Relaxed surfaces of Mo2Os2Ir5Pt (C2/m)

Miller indices refer to the conventional cell with roughly a = 9.6 Å, b = 5.5 Å, c = 22.0 Å, beta = 90.0°. A slab's termination, or an adsorbate's site, needn't be the most stable one. Unless it was free, the lattice is the bulk crystal's, which may come from another functional.

A (001) slab with N added as an adsorbate (20 Ir, 8 Mo, 1 N, 8 Os and 4 Pt atoms), relaxed in RPBE with the first 32 atoms held:
41
Lattice="5.5404 0 0 -2.7702 4.8325 0 0 0 34.534" pbc="T T F"
Pt -1.366 4.025 6.001
Pt 1.366 4.025 6.001
Os 2.77 1.624 6.144
Os 0 1.667 6.166
Ir 1.386 0.787 8.298
Ir 4.155 0.787 8.298
Mo 0 3.236 8.266
Ir 2.77 3.191 8.318
Os 0 1.61 10.47
Mo 2.77 1.624 10.486
Ir -1.385 4.037 10.49
Ir 1.385 4.037 10.49
Ir 1.377 0.816 12.694
Ir 4.163 0.816 12.694
Mo 0 3.213 12.703
Ir 2.77 3.232 12.703
Os 0 1.613 14.904
Mo 2.77 1.631 14.93
Ir -1.388 4.029 14.923
Ir 1.388 4.029 14.923
Ir 1.382 0.803 17.11
Ir 4.159 0.803 17.11
Mo 0 3.201 17.104
Os 2.77 3.219 17.13
Ir 0 1.6 19.331
Mo 2.77 1.619 19.331
Ir -1.393 4.016 19.339
Ir 1.393 4.016 19.339
Ir 1.386 0.796 21.544
Ir 4.155 0.796 21.544
Mo 0 3.208 21.548
Os 2.77 3.223 21.564
Ir -0.034 1.634 23.711
Ir -1.397 4.025 23.743
Ir 1.366 4.035 23.717
Mo 2.797 1.605 23.776
Os -0.07 3.2 25.939
Os 2.854 3.187 25.944
Pt 1.407 0.848 26.002
Pt 4.155 0.892 26.143
N 1.378 3.827 27.026

A (001) slab with N added as an adsorbate (20 Ir, 8 Mo, 1 N, 8 Os and 4 Pt atoms), relaxed in RPBE with the first 32 atoms held:
41
Lattice="5.5404 0 0 -2.7702 4.8325 0 0 0 34.534" pbc="T T F"
Pt -1.366 4.025 6.001
Pt 1.366 4.025 6.001
Os 2.77 1.624 6.144
Os 0 1.667 6.166
Ir 1.386 0.787 8.298
Ir 4.155 0.787 8.298
Mo 0 3.236 8.266
Ir 2.77 3.191 8.318
Os 0 1.61 10.47
Mo 2.77 1.624 10.486
Ir -1.385 4.037 10.49
Ir 1.385 4.037 10.49
Ir 1.377 0.816 12.694
Ir 4.163 0.816 12.694
Mo 0 3.213 12.703
Ir 2.77 3.232 12.703
Os 0 1.613 14.904
Mo 2.77 1.631 14.93
Ir -1.388 4.029 14.923
Ir 1.388 4.029 14.923
Ir 1.382 0.803 17.11
Ir 4.159 0.803 17.11
Mo 0 3.201 17.104
Os 2.77 3.219 17.13
Ir 0 1.6 19.331
Mo 2.77 1.619 19.331
Ir -1.393 4.016 19.339
Ir 1.393 4.016 19.339
Ir 1.386 0.796 21.544
Ir 4.155 0.796 21.544
Mo 0 3.208 21.548
Os 2.77 3.223 21.564
Ir -0.009 1.642 23.694
Ir -1.404 4.041 23.733
Ir 1.383 4.015 23.721
Mo 2.782 1.582 23.756
Pt 4.144 0.703 26.027
Os -0.107 3.144 25.961
Os 2.852 3.128 25.954
Pt 1.404 0.65 26.108
N 1.354 2.549 27.036

A (001) slab with O added as an adsorbate (20 Ir, 8 Mo, 1 O, 8 Os and 4 Pt atoms), relaxed in RPBE with the first 32 atoms held:
41
Lattice="5.5404 0 0 -2.7702 4.8325 0 0 0 34.534" pbc="T T F"
Pt -1.366 4.025 6.001
Pt 1.366 4.025 6.001
Os 2.77 1.624 6.144
Os 0 1.667 6.166
Ir 1.386 0.787 8.298
Ir 4.155 0.787 8.298
Mo 0 3.236 8.266
Ir 2.77 3.191 8.318
Os 0 1.61 10.47
Mo 2.77 1.624 10.486
Ir -1.385 4.037 10.49
Ir 1.385 4.037 10.49
Ir 1.377 0.816 12.694
Ir 4.163 0.816 12.694
Mo 0 3.213 12.703
Ir 2.77 3.232 12.703
Os 0 1.613 14.904
Mo 2.77 1.631 14.93
Ir -1.388 4.029 14.923
Ir 1.388 4.029 14.923
Ir 1.382 0.803 17.11
Ir 4.159 0.803 17.11
Mo 0 3.201 17.104
Os 2.77 3.219 17.13
Ir 0 1.6 19.331
Mo 2.77 1.619 19.331
Ir -1.393 4.016 19.339
Ir 1.393 4.016 19.339
Ir 1.386 0.796 21.544
Ir 4.155 0.796 21.544
Mo 0 3.208 21.548
Os 2.77 3.223 21.564
Ir 0.022 1.647 23.689
Ir -1.366 4.041 23.724
Ir 1.388 4.025 23.738
Mo 2.743 1.611 23.768
Os 0.107 3.185 25.936
Os 2.674 3.192 25.931
Pt 4.146 0.857 26
Pt 1.412 0.907 26.141
O -1.376 3.82 27.125

A (001) slab with O added as an adsorbate (20 Ir, 8 Mo, 1 O, 8 Os and 4 Pt atoms), relaxed in RPBE with the first 32 atoms held:
41
Lattice="5.5404 0 0 -2.7702 4.8325 0 0 0 34.534" pbc="T T F"
Pt -1.366 4.025 6.001
Pt 1.366 4.025 6.001
Os 2.77 1.624 6.144
Os 0 1.667 6.166
Ir 1.386 0.787 8.298
Ir 4.155 0.787 8.298
Mo 0 3.236 8.266
Ir 2.77 3.191 8.318
Os 0 1.61 10.47
Mo 2.77 1.624 10.486
Ir -1.385 4.037 10.49
Ir 1.385 4.037 10.49
Ir 1.377 0.816 12.694
Ir 4.163 0.816 12.694
Mo 0 3.213 12.703
Ir 2.77 3.232 12.703
Os 0 1.613 14.904
Mo 2.77 1.631 14.93
Ir -1.388 4.029 14.923
Ir 1.388 4.029 14.923
Ir 1.382 0.803 17.11
Ir 4.159 0.803 17.11
Mo 0 3.201 17.104
Os 2.77 3.219 17.13
Ir 0 1.6 19.331
Mo 2.77 1.619 19.331
Ir -1.393 4.016 19.339
Ir 1.393 4.016 19.339
Ir 1.386 0.796 21.544
Ir 4.155 0.796 21.544
Mo 0 3.208 21.548
Os 2.77 3.223 21.564
Ir 0 1.629 23.721
Mo 2.77 1.588 23.738
Ir -1.388 4.028 23.723
Ir 1.388 4.028 23.723
Os 2.77 3.123 25.835
Pt 1.411 0.791 25.98
Pt 4.13 0.791 25.98
Os 0 3.227 26.176
O 0 3.175 27.895

A (001) slab (20 Ir, 8 Mo, 8 Os and 4 Pt atoms), relaxed in RPBE with the first 32 atoms held:
40
Lattice="5.5404 0 0 -2.7702 4.8325 0 0 0 34.534" pbc="T T F"
Pt -1.366 4.025 6.001
Pt 1.366 4.025 6.001
Os 2.77 1.624 6.144
Os 0 1.667 6.166
Ir 1.386 0.787 8.298
Ir 4.155 0.787 8.298
Mo 0 3.236 8.266
Ir 2.77 3.191 8.318
Os 0 1.61 10.47
Mo 2.77 1.624 10.486
Ir -1.385 4.037 10.49
Ir 1.385 4.037 10.49
Ir 1.377 0.816 12.694
Ir 4.163 0.816 12.694
Mo 0 3.213 12.703
Ir 2.77 3.232 12.703
Os 0 1.613 14.904
Mo 2.77 1.631 14.93
Ir -1.388 4.029 14.923
Ir 1.388 4.029 14.923
Ir 1.382 0.803 17.11
Ir 4.159 0.803 17.11
Mo 0 3.201 17.104
Os 2.77 3.219 17.13
Ir 0 1.6 19.331
Mo 2.77 1.619 19.331
Ir -1.393 4.016 19.339
Ir 1.393 4.016 19.339
Ir 1.386 0.796 21.544
Ir 4.155 0.796 21.544
Mo 0 3.208 21.548
Os 2.77 3.223 21.564
Ir 0 1.644 23.713
Ir -1.38 4.043 23.738
Ir 1.38 4.043 23.738
Mo 2.77 1.598 23.771
Os 0.002 3.201 25.891
Os 2.769 3.165 25.868
Pt 1.405 0.806 26.025
Pt 4.137 0.808 26.025
